Relaxed surfaces of HfN2Mg6 (P-3m1)

Miller indices refer to the conventional cell with roughly a = 3.2 Å, c = 17.6 Å. A slab's termination, or an adsorbate's site, needn't be the most stable one. Unless it was free, the lattice is the bulk crystal's, which may come from another functional.

A (0001) slab (1 Hf, 6 Mg and 2 N atoms), relaxed in r2SCAN:
9
Lattice="3.1785 0 0 -1.5892 2.7526 0 0 0 30.3477" pbc="T T F"
Mg 0 1.835 7.357
Mg 1.589 0.918 9.993
Mg 0 1.835 12.64
N 1.589 0.918 13.922
Hf 0 0 15.174
N 0 1.835 16.426
Mg 1.589 0.918 17.708
Mg 0 1.835 20.354
Mg 1.589 0.918 22.991
